Relaxed structures: Fm-3m PbSe(110) on F-43m NbRuSb(110)

1 cell of PbSe(110) on 1 of NbRuSb(110), with [1-10] along [1-10]; the film is strained by +0.1% and +0.1% in the plane and +0.1% along its normal. The learned potential PET-MAD placed the film on the substrate, for up to three pairs of terminations. DFT then relaxed up to 6 Å on each side of the interface, with the rest of the substrate held and the rest of the film rigid, and the same atoms of each slab alone.

The interface (11 Nb, 11 Pb, 11 Ru, 11 Sb and 11 Se atoms), relaxed in r2SCAN+rVV10:
55
Lattice="4.3486 0 0 0 6.1499 0 0 0 60.48" pbc="T T F"
Sb 4.347 3.187 7.449
Nb 0 0.055 7.736
Ru 2.178 1.536 7.759
Nb 2.175 3.064 9.705
Ru 0 4.665 9.764
Sb 2.175 6.14 9.83
Sb 0 3.084 11.923
Nb 0 0.014 11.967
Ru 2.173 1.543 11.967
Sb 2.174 0 14.114
Nb 2.174 3.075 14.114
Ru 0 4.612 14.114
Nb 0 0 16.288
Ru 2.174 1.538 16.288
Sb 0 3.075 16.288
Sb 2.174 0 18.462
Nb 2.174 3.075 18.462
Ru 0 4.612 18.462
Nb 0 0 20.637
Ru 2.174 1.538 20.637
Sb 0 3.075 20.637
Sb 2.174 0 22.811
Nb 2.174 3.075 22.811
Ru 0 4.612 22.811
Ru 2.174 1.531 24.978
Sb 0 3.074 24.985
Nb 0 6.144 24.978
Sb 2.175 6.121 27.12
Nb 2.175 3.039 27.17
Ru 0 4.62 27.168
Ru 2.175 1.49 29.234
Sb 0.001 3.081 29.34
Nb 0 6.026 29.365
Se 2.174 5.973 31.151
Pb 2.176 2.928 31.687
Pb 0.001 5.293 33.549
Se 0.001 1.966 33.702
Se 2.175 5.062 35.624
Pb 2.175 2.024 35.735
Se 0.001 1.989 37.933
Pb 0.001 5.064 37.933
Pb 2.175 1.989 40.106
Se 2.175 5.064 40.106
Se 0.001 1.989 42.28
Pb 0.001 5.064 42.28
Pb 2.175 1.989 44.453
Se 2.175 5.064 44.453
Se 0.001 1.989 46.627
Pb 0.001 5.064 46.627
Pb 2.177 2.015 48.706
Se 2.178 5.027 48.707
Se 0.003 1.983 51.093
Pb 4.347 5.075 51.116
Pb 2.177 2.186 53.02
Se 2.17 4.979 53.057

The strained slab of Fm-3m PbSe(110) alone (11 Pb and 11 Se atoms), relaxed in r2SCAN+rVV10:
22
Lattice="4.3486 0 0 0 6.1499 0 0 0 34.56" pbc="T T F"
Se 2.179 5.136 6.488
Pb 2.179 1.783 6.556
Pb 0.005 5.027 8.439
Se 0.005 1.984 8.472
Se 2.179 5.131 10.824
Pb 2.179 1.899 10.855
Se 0.005 1.986 12.928
Pb 0.005 5.061 12.928
Pb 2.179 1.986 15.102
Se 2.179 5.061 15.102
Se 0.005 1.986 17.276
Pb 0.005 5.061 17.276
Pb 2.179 1.986 19.449
Se 2.179 5.061 19.449
Se 0.005 1.986 21.623
Pb 0.005 5.061 21.623
Pb 2.181 2.012 23.702
Se 2.182 5.024 23.703
Se 0.007 1.98 26.088
Pb 0.002 5.072 26.112
Pb 2.181 2.182 28.015
Se 2.174 4.976 28.053
